Relaxed structures from a DFT study of these cases:
- an O vacancy with added N near the interface of amorphous HfO2 on amorphous In2O3
- an O vacancy near the interface of amorphous HfO2 on amorphous In2O3

They can include metastable forms and reference structures, such as a clean host or a free molecule. Learned potentials proposed many of the starting structures, and made any amorphous part.

A periodic cell (Hf40In52NO157, charge +4, net moment 1 μB), relaxed in r2SCAN:
250
Lattice="11 0 0 0 11 0 0 0 26.2338" pbc="T T T"
O 9.526 7.174 0.248
Hf 7.717 8.173 0.212
O 5.843 9.484 0.25
Hf 5.635 5.472 0.314
O 10.979 4.595 0.414
In 1.822 5.688 0.526
O 3.926 6.424 0.505
In 9.817 0.264 0.631
O 1.061 0.846 0.568
O 7.719 0.924 0.736
O 2.717 3.688 0.984
O 2.784 9.682 1.125
In 4.308 8.286 1.337
In 5.732 0.352 1.392
In 0.756 2.918 1.398
O 3.787 1.283 1.586
O 6.535 7.181 1.612
O 8.679 9.39 1.638
O 9.903 2.009 1.908
In 10.752 8.342 1.863
In 7.919 2.874 2.028
O 1.52 7.222 2.042
O 5.62 4.596 2.089
In 2.136 0.165 2.458
O 6.113 2.013 2.659
In 4.223 3.069 2.677
O 0.987 4.725 2.894
O 0.227 10.172 3.051
O 8.212 4.686 3.163
O 5.646 10.179 3.239
O 1.352 1.948 3.292
O 4.322 7.452 3.338
In 7.517 9.21 3.305
In 6.356 6.022 3.441
In 10.149 5.37 3.565
In 2.403 6.418 3.717
O 9.997 7.477 3.684
In 10.297 1.457 3.942
O 8.265 1.976 4.088
O 3.532 4.507 4.131
O 7.109 7.627 4.486
O 2.722 10.552 4.493
In 6.371 0.941 4.588
O 4.373 1.989 4.647
In 1.624 3.587 4.615
In 4.286 9.033 4.782
O 10.446 3.451 4.893
In 0.826 9.564 4.992
O 7.936 10.407 4.957
O 2.282 8.032 5.2
In 8.178 3.71 5.296
O 6.366 5.048 5.386
O 1.332 5.59 5.507
In 8.919 7.569 5.571
O 10.767 0.459 5.696
O 9.217 5.549 5.664
In 4.81 3.681 5.81
In 3.27 0.848 6.117
O 6.735 2.419 6.242
O 5.168 10.676 6.151
O 1.923 2.571 6.422
O 10.406 8.845 6.46
O 4.63 7.9 6.592
In 9.053 10.54 6.649
In 10.807 4.827 6.804
In 2.657 6.703 6.88
In 6 6.324 7.132
O 4.152 5.172 7.179
O 7.589 7.927 7.172
In 0.402 1.61 7.503
O 4.268 2.291 7.498
O 1.964 10.866 7.589
O 9.866 3.12 7.667
In 5.75 9.352 7.794
In 6.102 1.407 7.953
O 1.505 4.974 8.1
O 7.521 10.779 8.171
O 10.263 0.066 8.356
In 2.968 3.604 8.453
O 9.866 5.989 8.472
O 1.701 7.648 8.473
In 0.52 9.322 8.48
O 7.245 5.175 8.586
In 8.232 7.222 9.048
O 4.809 10.906 9.04
O 5.897 7.661 9.052
O 1.567 2.121 9.345
In 9.087 4.029 9.386
In 2.771 0.327 9.553
In 0.667 6.154 9.56
O 9.712 8.743 9.625
O 6.512 2.261 9.798
In 8.867 10.928 9.892
O 4.088 4.385 9.995
In 6.119 4.332 10.139
O 1.498 9.886 10.371
O 9.463 1.912 10.574
O 10.732 4.567 10.598
In 5.53 0.781 10.988
In 0.462 2.656 11.113
In 5.752 7.867 11.076
O 6.461 9.87 11.142
O 7.957 4.298 11.24
O 7.908 7.317 11.185
O 3.545 1.058 11.383
O 0.71 7.009 11.464
O 5.801 5.796 11.733
In 9.787 8.167 11.709
O 1.977 4.037 11.922
In 3.746 5.148 11.902
In 2.014 8.63 11.903
O 9.202 10.292 11.87
O 3.784 7.388 11.968
In 8.376 2.594 12.341
O 6.803 1.243 12.592
In 0.236 5.314 12.778
In 7.649 5.77 12.836
O 0.892 1.407 12.869
In 2.967 2.272 13.021
O 10.236 3.527 13.018
In 7.418 10.321 12.995
O 4.676 3.454 13.058
O 0.19 8.94 13.236
O 9.489 6.722 13.318
O 6.054 8.706 13.506
In 10.429 10.872 13.482
O 3.095 9.128 13.616
O 3.731 5.647 14.036
O 9.101 1.486 14.065
O 7.357 3.895 14.193
Hf 4.252 7.583 14.189
O 1.57 3.8 14.409
O 6.225 6.352 14.548
O 3.574 1.051 14.644
O 8.832 9.497 14.573
Hf 0.131 2.55 14.668
O 0.717 6.323 14.667
Hf 5.303 4.183 14.801
N 5.823 9.062 14.792
In 2.23 10.464 14.904
O 6.246 10.318 14.986
Hf 10.441 7.909 15.054
O 0.429 0.48 15.285
Hf 2.302 5.364 15.545
Hf 8.057 2.453 15.593
O 9.732 3.656 15.739
O 1.113 8.819 15.715
O 5.99 2.431 15.914
O 3.608 3.772 15.996
O 3.326 7.209 15.994
O 9.021 6.437 16.101
Hf 4.776 0.661 16.29
Hf 7.052 6.743 16.409
O 3.659 9.915 16.428
Hf 8.217 10.082 16.518
O 9.093 0.894 16.568
O 0.907 2.463 16.678
O 5.715 5.217 16.709
O 9.798 8.898 16.9
O 6.972 8.537 17.148
Hf 9.373 4.811 17.349
Hf 2.345 8.555 17.311
O 6.395 0.068 17.418
O 1.784 5.061 17.427
Hf 0.076 0.858 17.511
O 8.021 3.299 17.505
O 3.542 1.21 17.707
Hf 2.574 3.111 17.737
O 0.774 7.411 18.085
O 1.205 10.262 18.051
Hf 6.277 4.03 18.162
O 7.621 5.725 18.23
O 4.458 3.397 18.587
O 8.531 10.167 18.72
O 10.62 4.519 18.797
O 9.977 1.637 19.033
O 1.425 1.659 19.023
Hf 10.26 8.658 18.956
Hf 6.493 9.796 19.011
O 3.155 9.056 19.174
Hf 2.861 0.14 19.448
Hf 1.272 5.849 19.388
O 5.862 7.955 19.401
O 3.213 6.285 19.58
O 2.142 3.891 19.664
O 9.011 7.38 19.764
O 4.935 10.783 19.864
O 6.127 4.58 20.122
Hf 0.191 2.979 20.175
Hf 7.152 6.535 20.261
Hf 8.91 0.586 20.427
O 10.504 10.049 20.379
Hf 4.037 7.728 20.527
O 7.185 1.865 20.551
Hf 4.09 3.686 20.563
O 0.455 7.554 20.562
O 3.638 1.72 20.805
O 7.194 10.289 20.96
O 0.305 4.976 21.174
O 8.472 5.191 21.218
O 1.948 10.764 21.25
O 9.555 2.511 21.349
Hf 5.627 0.819 21.535
O 5.49 6.748 21.52
Hf 7.476 3.543 21.82
Hf 0.867 9.151 21.818
Hf 9.906 6.582 21.857
O 1.078 2.517 21.994
O 3.202 4.765 21.985
O 7.835 7.615 21.986
O 2.768 8.09 22.041
O 5.378 2.885 22.136
O 9.25 0.194 22.385
O 10.015 8.575 22.654
O 4.251 10.953 22.713
Hf 2.475 1.112 22.84
Hf 8.031 9.605 22.879
Hf 1.322 4.481 23.025
O 6.466 4.839 23.146
O 0.669 6.523 23.159
Hf 10.219 1.824 23.3
Hf 6.492 6.85 23.397
O 6.763 0.365 23.468
O 8.196 2.834 23.517
Hf 4.452 4.437 23.619
O 6.152 8.879 23.591
O 0.792 0.616 23.789
O 2.994 2.865 23.812
O 9.238 6.304 23.869
O 1.179 9.07 23.854
O 10.749 3.702 23.996
O 4.575 6.466 23.97
Hf 2.638 7.342 24.022
O 2.501 5.261 24.508
Hf 5.025 10.337 24.519
Hf 10.475 7.91 24.693
O 8.562 9.037 24.776
O 3.131 0.461 24.852
O 3.542 8.934 24.939
O 9.347 1.17 25.028
Hf 7.419 1.824 25.103
In 9.401 4.791 25.334
O 6.924 6.576 25.398
O 5.016 3.881 25.484
O 5.488 1.137 25.574
O 1.275 7.375 25.598
Hf 1.789 10.127 25.589
In 3.557 2.265 25.872
O 7.816 3.661 26.197
O 10.87 9.521 26.226

A periodic cell (Hf40In52NO157, charge +3, net moment 2 μB), relaxed in r2SCAN:
250
Lattice="11 0 0 0 11 0 0 0 26.2338" pbc="T T T"
Hf 7.693 8.131 0.205
Hf 5.72 5.379 0.306
O 9.515 7.167 0.255
O 5.785 9.424 0.31
O 10.95 4.576 0.412
In 1.829 5.639 0.456
O 3.975 6.321 0.469
In 9.777 0.242 0.638
O 1.015 0.847 0.571
O 7.679 0.915 0.745
O 2.687 3.651 0.984
O 2.704 9.691 1.094
In 4.144 8.224 1.223
In 5.695 0.304 1.42
In 0.718 2.901 1.399
O 3.758 1.258 1.607
O 6.64 7.025 1.579
O 8.645 9.383 1.642
In 10.763 8.307 1.828
O 9.866 1.986 1.932
In 7.88 2.845 2.035
O 1.572 7.2 1.983
O 5.621 4.525 2.102
In 2.092 0.155 2.448
O 6.092 1.962 2.688
In 4.206 3.039 2.69
O 0.972 4.711 2.892
O 0.216 10.137 3.061
O 8.211 4.648 3.176
O 1.32 1.934 3.306
O 4.327 7.454 3.269
In 7.525 9.227 3.332
O 5.647 10.19 3.331
In 6.366 5.999 3.408
In 10.137 5.359 3.562
In 2.408 6.39 3.678
O 10.025 7.465 3.674
In 10.277 1.447 3.971
O 8.244 1.95 4.121
O 3.515 4.498 4.139
O 7.112 7.608 4.475
O 2.716 10.548 4.51
In 6.359 0.941 4.63
In 1.601 3.582 4.62
O 4.356 1.992 4.676
In 4.28 9.022 4.744
O 10.42 3.456 4.899
In 0.821 9.545 4.996
O 7.923 10.383 5.025
O 2.308 8.011 5.158
In 8.173 3.705 5.298
O 6.348 5.035 5.345
O 1.305 5.595 5.485
In 8.929 7.59 5.563
O 10.756 0.459 5.733
O 9.191 5.563 5.671
In 4.787 3.685 5.833
In 3.234 0.859 6.135
O 6.715 2.455 6.272
O 5.16 10.754 6.251
O 1.894 2.567 6.424
O 10.399 8.858 6.459
O 4.655 7.943 6.603
In 9.045 10.546 6.72
In 10.791 4.849 6.805
In 2.661 6.691 6.849
In 6.051 6.365 7.01
O 4.196 5.211 7.197
O 7.571 7.962 7.154
In 0.388 1.618 7.542
O 4.238 2.295 7.531
O 1.965 10.888 7.636
O 9.851 3.14 7.666
In 5.757 9.407 7.804
In 6.077 1.423 7.97
O 1.537 4.982 8.055
O 7.498 10.818 8.233
O 10.216 0.103 8.437
O 1.662 7.68 8.364
In 2.974 3.618 8.521
O 9.846 6.002 8.492
In 0.511 9.364 8.505
O 7.203 5.348 8.576
In 8.201 7.31 9.075
O 6.059 7.944 9.228
O 4.846 10.932 9.243
O 1.575 2.125 9.366
In 9.137 4.065 9.404
In 0.716 6.186 9.508
In 2.761 0.331 9.625
O 9.732 8.701 9.564
O 6.512 2.389 9.769
In 8.78 0.082 10.019
O 4.089 4.266 10.1
In 6.108 4.434 10.085
O 1.49 9.887 10.393
O 10.826 4.564 10.536
O 9.492 1.998 10.586
In 5.426 1.09 11.035
In 0.5 2.667 11.147
O 7.995 4.343 11.206
O 3.495 7.206 11.246
In 5.487 7.767 11.157
O 0.733 7.008 11.393
O 7.873 7.659 11.36
O 3.486 1.146 11.489
In 9.98 8.161 11.617
O 7.201 0.41 11.688
O 5.831 5.774 11.716
In 2.095 8.579 11.891
O 9.319 10.148 11.863
O 2.002 4.087 11.954
In 3.752 5.233 11.991
In 8.423 2.588 12.358
In 0.332 5.295 12.717
In 7.765 5.906 12.67
O 0.897 1.418 12.862
In 7.526 9.621 12.925
O 10.268 3.562 12.98
O 5.752 8.635 13.015
O 4.593 3.544 13.105
In 2.88 2.383 13.172
O 9.658 6.71 13.22
O 0.328 8.963 13.224
In 10.437 10.852 13.469
O 3.172 9.107 13.563
O 9.222 1.482 13.989
O 7.154 3.222 13.965
O 4.11 6.027 14.165
O 5.807 0.306 14.292
O 1.586 3.799 14.462
O 0.959 6.355 14.467
N 7 0.241 14.639
O 6.96 5.807 14.561
O 8.922 9.236 14.608
Hf 0.096 2.551 14.686
O 3.355 1.12 14.778
Hf 5.462 4.253 14.767
Hf 4.487 8.103 14.76
In 2.162 10.395 14.839
Hf 10.588 7.771 14.931
O 0.412 0.46 15.258
Hf 2.5 5.445 15.509
Hf 8.002 2.303 15.619
O 9.606 3.633 15.63
O 6.269 8.367 15.635
O 1.141 8.74 15.723
O 3.668 3.844 15.939
O 3.823 9.751 16.109
O 5.941 2.546 16.187
O 9.336 6.513 16.181
Hf 4.703 0.699 16.265
O 3.343 7.203 16.287
Hf 7.226 6.802 16.375
O 9.021 0.853 16.544
Hf 8.18 10.007 16.464
O 0.764 2.418 16.702
O 5.733 5.384 16.651
O 10.108 9.648 17.092
O 6.283 10.723 17.207
Hf 9.394 4.745 17.302
O 1.706 5.07 17.318
Hf 2.265 8.515 17.414
Hf 0.003 0.667 17.478
O 8.008 3.272 17.49
O 7.911 8.358 17.644
O 3.546 1.227 17.692
Hf 2.472 3.125 17.665
O 1.563 10.406 17.863
Hf 6.205 4.03 17.998
O 0.64 7.485 18.114
O 7.674 5.661 18.196
O 4.362 3.459 18.528
O 10.588 4.47 18.792
O 8.364 10.407 18.832
Hf 9.964 8.622 18.861
O 1.411 1.64 19.016
O 9.98 1.581 19.043
Hf 6.479 9.768 19.033
O 3.196 9.068 19.199
O 5.841 7.912 19.33
Hf 2.851 0.161 19.426
Hf 1.174 5.835 19.369
O 3.11 6.303 19.502
O 2.084 3.895 19.608
O 4.952 10.877 19.779
O 9.016 7.222 19.902
O 6.109 4.507 20.033
Hf 0.17 2.926 20.144
Hf 7.127 6.444 20.186
O 10.486 9.95 20.234
Hf 8.853 0.621 20.433
Hf 4.062 3.678 20.505
Hf 4.003 7.668 20.491
O 7.157 1.834 20.591
O 0.448 7.453 20.594
O 3.604 1.724 20.809
O 7.08 10.255 21.042
O 0.256 4.923 21.171
O 1.894 10.748 21.231
O 8.395 5.154 21.265
O 9.523 2.507 21.36
O 5.46 6.662 21.445
Hf 5.576 0.808 21.515
Hf 0.816 9.098 21.732
Hf 7.424 3.516 21.838
Hf 9.865 6.538 21.832
O 3.156 4.732 21.945
O 1.036 2.468 21.99
O 7.764 7.605 21.99
O 2.749 8.079 22.002
O 5.34 2.882 22.121
O 9.266 0.134 22.371
O 9.981 8.534 22.617
O 4.227 10.92 22.707
Hf 2.434 1.081 22.822
Hf 8 9.566 22.871
Hf 1.286 4.446 22.998
O 6.418 4.811 23.177
O 0.658 6.487 23.153
Hf 10.187 1.793 23.296
Hf 6.417 6.833 23.344
O 6.745 0.357 23.528
O 8.17 2.822 23.54
Hf 4.403 4.412 23.594
O 6.115 8.861 23.624
O 0.774 0.609 23.839
O 2.958 2.836 23.795
O 1.137 9.054 23.805
O 9.237 6.274 23.883
O 4.492 6.462 23.867
O 10.731 3.663 23.999
Hf 2.583 7.323 23.97
O 2.467 5.23 24.496
Hf 4.99 10.316 24.522
Hf 10.443 7.878 24.665
O 3.112 0.444 24.841
O 8.552 9.011 24.773
O 3.493 8.904 24.949
O 9.309 1.157 25.04
Hf 7.371 1.781 25.093
In 9.374 4.745 25.316
O 6.873 6.582 25.344
O 4.986 3.836 25.457
Hf 1.723 10.133 25.528
O 5.448 1.092 25.614
O 1.247 7.358 25.581
In 3.53 2.241 25.867
O 7.736 3.695 26.219
O 10.84 9.511 26.222

A periodic cell (Hf40In52NO157, charge +2, net moment 1 μB), relaxed in r2SCAN:
250
Lattice="11 0 0 0 11 0 0 0 26.2338" pbc="T T T"
Hf 7.693 8.132 0.206
Hf 5.736 5.373 0.306
O 9.518 7.172 0.26
O 5.784 9.424 0.323
O 10.947 4.58 0.417
In 1.833 5.638 0.449
O 3.986 6.314 0.469
In 9.774 0.243 0.641
O 1.013 0.85 0.574
O 7.676 0.919 0.749
O 2.683 3.651 0.985
O 2.703 9.694 1.096
In 4.134 8.219 1.217
In 5.69 0.304 1.426
In 0.715 2.902 1.4
O 3.753 1.259 1.612
O 6.652 7.015 1.58
O 8.643 9.39 1.644
In 10.768 8.304 1.828
O 9.863 1.987 1.935
In 7.875 2.847 2.04
O 1.582 7.2 1.979
O 5.618 4.522 2.105
In 2.089 0.154 2.452
O 6.088 1.961 2.691
In 4.202 3.039 2.694
O 0.972 4.712 2.891
O 0.222 10.126 3.061
O 8.207 4.647 3.177
O 1.316 1.934 3.306
O 4.326 7.454 3.267
In 7.523 9.232 3.333
O 5.643 10.192 3.34
In 6.365 5.997 3.411
In 10.133 5.353 3.56
In 2.405 6.389 3.68
O 10.021 7.459 3.666
In 10.271 1.45 3.975
O 8.24 1.955 4.122
O 3.511 4.499 4.14
O 7.109 7.612 4.471
O 2.719 10.546 4.512
In 6.356 0.944 4.635
In 1.598 3.582 4.621
O 4.348 1.994 4.676
In 4.277 9.019 4.744
O 10.418 3.456 4.888
In 0.82 9.55 5.007
O 7.924 10.39 5.022
O 2.302 8.01 5.157
In 8.17 3.705 5.311
O 6.344 5.038 5.345
O 1.301 5.595 5.482
In 8.926 7.585 5.558
O 10.75 0.448 5.724
O 9.192 5.56 5.662
In 4.785 3.687 5.839
In 3.23 0.858 6.14
O 6.707 2.452 6.266
O 5.165 10.767 6.273
O 1.879 2.558 6.417
O 10.393 8.848 6.456
O 4.648 7.954 6.598
In 9.035 10.531 6.726
In 10.789 4.851 6.807
In 2.652 6.692 6.854
In 6.04 6.372 7.018
O 7.573 7.958 7.15
O 4.189 5.219 7.191
In 0.381 1.612 7.542
O 4.228 2.299 7.52
O 9.835 3.136 7.639
O 1.967 10.876 7.633
In 5.738 9.404 7.834
In 6.065 1.404 7.96
O 1.54 4.976 8.049
O 7.49 10.8 8.245
O 10.215 0.102 8.417
O 1.64 7.67 8.368
In 2.963 3.604 8.531
O 7.208 5.308 8.527
O 9.862 5.998 8.474
In 0.498 9.359 8.523
In 8.216 7.272 9.051
O 6.02 7.9 9.209
O 4.845 10.941 9.263
O 1.567 2.113 9.358
In 9.121 4.025 9.395
In 0.714 6.158 9.518
In 2.757 0.319 9.634
O 9.682 8.779 9.585
O 6.469 2.418 9.716
In 8.797 0.003 10.033
O 4.077 4.279 10.092
In 6.098 4.457 10.059
O 1.485 9.879 10.394
O 10.811 4.528 10.512
O 9.512 1.929 10.567
In 5.399 1.177 11.045
In 0.483 2.639 11.155
O 7.969 4.254 11.181
O 7.929 7.357 11.189
In 5.561 7.729 11.178
O 3.526 7.215 11.274
O 0.676 7.002 11.384
O 3.457 1.171 11.484
In 9.877 8.126 11.645
O 7.196 0.598 11.725
O 5.82 5.723 11.742
O 1.988 4.082 11.939
In 2.07 8.546 11.889
O 9.152 10.08 11.944
In 3.741 5.226 11.995
In 8.378 2.506 12.332
In 0.32 5.271 12.722
In 7.781 5.784 12.68
O 0.876 1.391 12.861
O 10.239 3.538 12.954
O 5.828 8.631 13.004
O 4.577 3.532 13.117
In 2.858 2.382 13.198
O 0.299 8.952 13.189
In 7.403 9.912 13.177
O 9.633 6.678 13.252
O 3.165 9.11 13.549
In 10.407 10.819 13.479
O 9.21 1.465 13.986
O 7.176 3.3 13.965
O 4.104 6.028 14.162
O 5.736 0.473 14.373
O 1.549 3.809 14.447
O 0.979 6.37 14.427
O 6.949 5.851 14.563
N 7.032 0.338 14.728
Hf 0.064 2.539 14.686
Hf 4.483 8.104 14.741
O 8.981 9.226 14.719
O 3.266 1.135 14.821
Hf 5.46 4.277 14.767
In 2.135 10.392 14.824
Hf 10.56 7.749 14.924
O 0.386 0.458 15.263
Hf 2.484 5.453 15.499
Hf 7.95 2.283 15.608
O 9.602 3.633 15.622
O 6.235 8.382 15.652
O 1.101 8.745 15.72
O 3.646 3.857 15.931
O 3.8 9.749 16.1
Hf 4.722 0.683 16.22
O 5.925 2.616 16.21
O 9.345 6.51 16.192
O 3.331 7.213 16.267
Hf 7.23 6.836 16.373
Hf 8.203 10.083 16.507
O 9.062 0.913 16.584
O 5.725 5.422 16.647
O 0.775 2.437 16.695
O 10.13 9.725 17.184
Hf 9.391 4.729 17.289
O 1.703 5.091 17.32
O 6.26 10.713 17.25
Hf 2.268 8.541 17.385
Hf 0.017 0.691 17.489
O 8.001 3.276 17.496
Hf 2.487 3.122 17.648
O 7.936 8.386 17.648
O 3.575 1.262 17.7
O 1.597 10.432 17.843
Hf 6.202 4.053 17.978
O 0.651 7.503 18.119
O 7.67 5.676 18.193
O 4.355 3.515 18.527
O 10.583 4.475 18.794
Hf 9.986 8.625 18.879
O 8.339 10.445 18.855
O 1.411 1.644 19.022
Hf 6.476 9.765 19.044
O 9.985 1.592 19.068
O 3.196 9.063 19.188
O 5.842 7.9 19.325
Hf 2.867 0.176 19.397
Hf 1.178 5.838 19.351
O 3.119 6.281 19.533
O 2.078 3.897 19.605
O 4.947 10.866 19.803
O 9.014 7.226 19.914
O 6.121 4.507 20.042
Hf 0.173 2.937 20.142
Hf 7.128 6.441 20.178
O 10.482 9.96 20.258
Hf 8.853 0.634 20.446
Hf 4.06 3.701 20.498
Hf 4.003 7.675 20.483
O 7.156 1.842 20.611
O 0.446 7.47 20.59
O 3.615 1.741 20.802
O 7.072 10.262 21.069
O 0.256 4.937 21.173
O 1.908 10.756 21.227
O 8.396 5.165 21.281
O 9.523 2.525 21.376
O 5.461 6.668 21.447
Hf 5.57 0.821 21.513
Hf 0.822 9.112 21.732
Hf 7.422 3.528 21.843
Hf 9.867 6.55 21.829
O 1.037 2.478 21.995
O 3.151 4.737 21.955
O 7.765 7.617 22
O 2.756 8.089 22.003
O 5.337 2.897 22.132
O 9.264 0.146 22.389
O 9.985 8.544 22.625
O 4.233 10.936 22.72
Hf 2.433 1.087 22.816
Hf 8.001 9.573 22.877
Hf 1.286 4.456 22.995
O 6.42 4.82 23.19
O 0.666 6.5 23.151
Hf 10.188 1.805 23.3
Hf 6.41 6.843 23.338
O 6.752 0.362 23.558
O 8.168 2.836 23.554
Hf 4.405 4.413 23.594
O 6.115 8.868 23.639
O 0.774 0.615 23.837
O 2.96 2.838 23.8
O 1.142 9.062 23.808
O 9.249 6.281 23.89
O 4.486 6.467 23.865
O 10.735 3.673 24.006
Hf 2.584 7.328 23.966
O 2.464 5.235 24.501
Hf 4.99 10.324 24.53
Hf 10.445 7.884 24.665
O 3.109 0.447 24.847
O 8.557 9.019 24.784
O 3.494 8.906 24.956
O 9.313 1.175 25.052
Hf 7.37 1.781 25.095
In 9.371 4.748 25.317
O 6.873 6.59 25.342
O 4.986 3.837 25.459
Hf 1.724 10.136 25.529
O 5.442 1.098 25.627
O 1.249 7.364 25.584
In 3.528 2.244 25.868
O 7.726 3.714 26.231
O 10.842 9.515 26.226

A periodic cell (Hf40In52NO157, charge +2, net moment 1 μB), relaxed in r2SCAN:
250
Lattice="11 0 0 0 11 0 0 0 26.2338" pbc="T T T"
Hf 7.705 8.156 0.192
Hf 5.678 5.422 0.304
O 9.518 7.187 0.264
O 5.811 9.468 0.284
O 10.949 4.595 0.408
In 1.82 5.67 0.466
O 3.951 6.372 0.492
In 9.794 0.254 0.64
O 1.03 0.857 0.574
O 7.689 0.927 0.75
O 2.686 3.676 0.989
O 2.74 9.684 1.112
In 4.236 8.26 1.27
In 5.694 0.342 1.404
In 0.72 2.921 1.4
O 3.751 1.279 1.601
O 6.573 7.125 1.601
O 8.651 9.398 1.636
In 10.737 8.325 1.84
O 9.867 2.009 1.922
In 7.878 2.868 2.028
O 1.515 7.199 2.006
O 5.606 4.567 2.098
In 2.09 0.162 2.444
O 6.081 1.998 2.678
In 4.192 3.065 2.681
O 0.953 4.712 2.897
O 0.195 10.158 3.053
O 8.193 4.676 3.173
O 1.313 1.945 3.304
O 4.305 7.461 3.304
In 7.491 9.22 3.299
O 5.619 10.191 3.27
In 6.34 6.022 3.422
In 10.124 5.376 3.565
In 2.384 6.409 3.686
O 9.987 7.479 3.682
In 10.261 1.464 3.954
O 8.227 1.972 4.108
O 3.499 4.512 4.138
O 7.081 7.63 4.478
O 2.678 10.561 4.494
In 6.334 0.942 4.606
In 1.588 3.588 4.623
O 4.336 2 4.662
In 4.253 9.041 4.759
O 10.406 3.464 4.899
In 0.79 9.565 4.998
O 7.894 10.398 4.975
O 2.269 8.031 5.161
In 8.152 3.716 5.3
O 6.332 5.045 5.364
O 1.289 5.602 5.483
In 8.888 7.593 5.568
O 10.714 0.471 5.713
O 9.176 5.568 5.67
In 4.771 3.69 5.825
In 3.212 0.856 6.124
O 5.098 10.687 6.155
O 6.699 2.441 6.263
O 1.872 2.563 6.425
O 10.349 8.878 6.451
O 4.611 7.913 6.603
In 8.995 10.571 6.686
In 10.772 4.855 6.803
In 2.64 6.703 6.848
In 6.004 6.344 7.08
O 4.155 5.194 7.201
O 7.544 7.92 7.167
In 0.343 1.613 7.524
O 4.231 2.296 7.507
O 9.812 3.146 7.65
O 1.889 10.877 7.588
In 5.709 9.392 7.788
In 6.066 1.433 7.976
O 1.515 4.968 8.045
O 7.425 10.795 8.14
O 1.585 7.671 8.335
O 10.146 0.119 8.421
In 2.944 3.595 8.516
O 9.827 6.015 8.503
In 0.43 9.355 8.491
O 7.189 5.258 8.587
In 8.168 7.283 9.093
O 4.728 10.922 9.09
O 5.967 7.842 9.162
O 1.523 2.105 9.35
In 9.104 4.065 9.387
In 0.706 6.154 9.506
In 2.679 0.302 9.583
O 9.633 8.783 9.586
O 6.493 2.291 9.846
In 8.708 10.943 10.025
O 4.073 4.22 10.089
In 6.094 4.355 10.121
O 1.447 9.845 10.365
O 10.815 4.494 10.504
O 9.395 1.904 10.655
In 5.365 0.911 10.959
In 5.457 7.727 11.116
In 0.458 2.596 11.159
O 7.999 4.363 11.199
O 3.448 7.166 11.221
O 6.862 10.617 11.186
O 7.873 7.542 11.277
O 3.445 1.111 11.444
O 0.665 7.009 11.357
In 9.925 8.18 11.646
O 5.796 5.727 11.7
O 1.985 4.058 11.93
In 2.067 8.553 11.891
In 3.736 5.197 11.994
O 9.226 10.148 11.97
In 8.484 2.713 12.418
In 0.333 5.293 12.672
In 7.709 5.92 12.695
O 0.877 1.381 12.88
O 10.312 3.558 12.988
In 7.392 9.58 12.958
O 4.585 3.536 13.141
O 5.763 8.333 13.058
In 2.877 2.361 13.156
O 9.64 6.683 13.22
O 0.338 8.954 13.198
O 3.201 9.081 13.54
In 10.353 10.794 13.575
O 9.151 1.477 13.995
O 7.211 3.39 13.986
O 4.085 5.989 14.177
O 1.006 6.329 14.389
O 1.597 3.75 14.462
O 6.932 5.89 14.59
O 6.41 0.866 14.674
O 3.485 1.03 14.656
Hf 0.088 2.533 14.71
O 9.064 9.13 14.742
N 7.156 10.749 14.69
Hf 5.454 4.306 14.797
Hf 4.495 8.034 14.758
In 2.177 10.38 14.794
Hf 10.596 7.709 14.931
O 0.443 0.461 15.269
Hf 2.474 5.428 15.511
Hf 7.928 2.302 15.632
O 9.601 3.62 15.632
O 6.197 8.338 15.742
O 1.13 8.736 15.713
O 3.645 3.851 15.961
O 3.84 9.754 16.085
Hf 4.783 0.649 16.192
O 9.384 6.482 16.204
O 5.928 2.74 16.255
O 3.313 7.185 16.287
Hf 7.251 6.83 16.41
Hf 8.26 10.044 16.506
O 9.064 0.912 16.556
O 0.793 2.437 16.707
O 5.721 5.457 16.685
O 10.199 9.739 17.212
O 6.327 10.749 17.241
Hf 9.417 4.715 17.308
O 1.691 5.074 17.332
Hf 2.281 8.54 17.39
Hf 0.046 0.684 17.503
O 8.021 3.269 17.521
O 3.629 1.253 17.639
Hf 2.518 3.122 17.661
O 7.983 8.366 17.675
O 1.648 10.447 17.835
Hf 6.215 4.066 17.988
O 0.678 7.504 18.132
O 7.7 5.667 18.214
O 4.375 3.507 18.548
O 10.602 4.472 18.821
Hf 10.011 8.628 18.896
O 8.379 10.434 18.867
O 1.459 1.645 19.018
Hf 6.51 9.772 19.037
O 10.023 1.586 19.072
O 3.227 9.061 19.189
O 5.873 7.909 19.341
Hf 2.909 0.175 19.39
Hf 1.2 5.837 19.366
O 3.144 6.277 19.544
O 2.101 3.901 19.62
O 4.982 10.881 19.784
O 9.046 7.219 19.929
O 6.136 4.514 20.067
Hf 0.206 2.936 20.15
Hf 7.153 6.446 20.193
O 10.513 9.966 20.271
Hf 8.876 0.639 20.45
Hf 4.083 3.708 20.514
Hf 4.029 7.674 20.491
O 7.18 1.846 20.614
O 0.474 7.473 20.603
O 3.644 1.742 20.8
O 7.09 10.264 21.064
O 0.282 4.942 21.186
O 1.945 10.753 21.216
O 8.416 5.168 21.298
O 9.551 2.525 21.374
Hf 5.591 0.824 21.512
O 5.484 6.674 21.469
Hf 0.85 9.118 21.739
Hf 7.439 3.531 21.846
Hf 9.89 6.554 21.838
O 1.067 2.482 21.999
O 3.174 4.748 21.971
O 7.786 7.624 22.002
O 2.782 8.082 22.012
O 5.356 2.895 22.145
O 9.278 0.15 22.388
O 10.007 8.55 22.632
O 4.253 10.936 22.713
Hf 2.455 1.085 22.816
Hf 8.015 9.578 22.873
Hf 1.306 4.461 23.008
O 6.441 4.816 23.206
O 0.672 6.5 23.174
Hf 10.21 1.804 23.3
Hf 6.448 6.838 23.352
O 6.77 0.36 23.55
O 8.192 2.836 23.551
Hf 4.425 4.415 23.603
O 6.138 8.862 23.645
O 0.792 0.609 23.82
O 2.975 2.841 23.806
O 1.167 9.063 23.809
O 9.244 6.293 23.895
O 4.524 6.462 23.905
O 10.752 3.672 24.009
Hf 2.612 7.332 23.978
O 2.479 5.244 24.512
Hf 5.012 10.332 24.526
Hf 10.463 7.893 24.668
O 3.121 0.444 24.848
O 8.574 9.033 24.782
O 3.52 8.915 24.944
O 9.334 1.171 25.048
Hf 7.393 1.786 25.094
In 9.374 4.745 25.305
O 6.891 6.586 25.371
O 4.974 3.866 25.484
Hf 1.757 10.114 25.543
O 5.453 1.13 25.607
O 1.271 7.394 25.59
In 3.521 2.252 25.867
O 7.751 3.693 26.218
O 10.858 9.524 26.225
